Relaxed structures: Mo0.5W0.5Te2 on In2Se3-tet

In the stack, the two sheets are strained by up to about 3% to share a cell.

The stack (In26Mo8Se39Te32W8), relaxed in r2SCAN+rVV10:
113
Lattice="14.3579 0 0 -7.1789 12.4342 0 0 0 28.0282" pbc="T T F"
Se 0 0 6.967
Se 10.492 0.957 6.969
Se 6.626 1.914 6.969
Se 2.762 2.869 6.969
Se -1.103 3.826 6.969
Se 9.387 4.781 6.969
Se 5.524 5.74 6.969
Se 1.655 6.697 6.97
Se -2.207 7.653 6.97
Se 8.283 8.608 6.969
Se 4.417 9.566 6.97
Se 0.552 10.52 6.971
Se -3.314 11.477 6.97
In 2.207 0.638 8.306
In 12.703 1.593 8.306
In 8.836 2.551 8.305
In 4.97 3.507 8.305
In 1.109 4.464 8.306
In -2.759 5.418 8.303
In 7.731 6.376 8.305
In 3.866 7.335 8.303
In 0 8.29 8.31
In -3.867 9.242 8.305
In 6.627 10.204 8.306
In 2.759 11.163 8.306
In -1.107 12.115 8.304
Se 8.283 0.319 10.001
Se 4.414 1.274 10
Se 0.551 2.234 9.999
Se 11.047 3.185 9.998
Se 7.178 4.144 9.996
Se 3.312 5.101 9.997
Se -0.549 6.056 10.001
Se 9.942 7.013 9.996
Se 6.076 7.975 9.996
Se 2.209 8.931 10.002
Se -1.658 9.881 10.003
Se -5.519 10.841 9.999
Se 4.97 11.796 10
In 8.284 0.314 12.511
In 4.411 1.274 12.509
In 0.55 2.23 12.509
In 11.051 3.18 12.506
In 7.177 4.142 12.502
In 3.304 5.102 12.506
In -0.552 6.054 12.51
In 9.947 7.014 12.504
In 6.075 7.98 12.503
In 2.208 8.931 12.512
In -1.655 9.885 12.513
In -5.521 10.847 12.508
In 4.975 11.8 12.509
Se 0.004 0.002 13.791
Se 10.49 0.951 13.783
Se 6.615 1.912 13.772
Se 2.753 2.875 13.781
Se -1.104 3.82 13.785
Se 9.388 4.772 13.762
Se 5.521 5.747 13.759
Se 1.656 6.702 13.784
Se -2.203 7.646 13.784
Se 8.294 8.61 13.768
Se 4.424 9.573 13.779
Se 0.551 10.522 13.792
Se -3.314 11.477 13.787
Te 0.312 2.241 17.441
Te 11.082 2.253 17.45
Te 2.11 5.341 17.447
Te -1.486 5.358 17.444
Te 0.308 8.457 17.442
Te -5.08 11.566 17.441
Te -1.48 11.569 17.44
Te 2.108 11.569 17.44
Te 5.688 11.566 17.441
Te 3.91 2.236 17.453
Te 7.501 2.247 17.462
Te 5.699 5.344 17.471
Te 9.281 5.363 17.469
Te 3.895 8.447 17.455
Te -3.29 8.465 17.452
Te 7.476 8.455 17.466
Mo 0.307 0.165 19.222
Mo 3.9 0.161 19.224
Mo 7.492 0.164 19.227
Mo 11.079 0.169 19.224
W -1.48 3.287 19.224
W 2.107 3.277 19.227
W 5.697 3.277 19.24
W 9.29 3.287 19.238
Mo -3.277 6.389 19.234
Mo 0.312 6.382 19.224
Mo 3.897 6.377 19.236
Mo 7.487 6.384 19.247
W -5.081 9.503 19.232
W -1.485 9.501 19.223
W 2.101 9.499 19.224
W 5.684 9.501 19.233
Te 0.31 2.24 21.004
Te 3.897 2.236 21.01
Te 7.493 2.237 21.014
Te 11.085 2.241 21.008
Te 2.101 5.347 21.011
Te 5.691 5.348 21.022
Te -1.481 5.352 21.01
Te 9.288 5.354 21.021
Te -3.279 8.464 21.009
Te 0.309 8.458 21.003
Te 3.893 8.459 21.011
Te 7.485 8.464 21.016
Te -5.076 11.571 21.008
Te -1.484 11.567 21.007
Te 2.106 11.568 21.007
Te 5.693 11.572 21.009
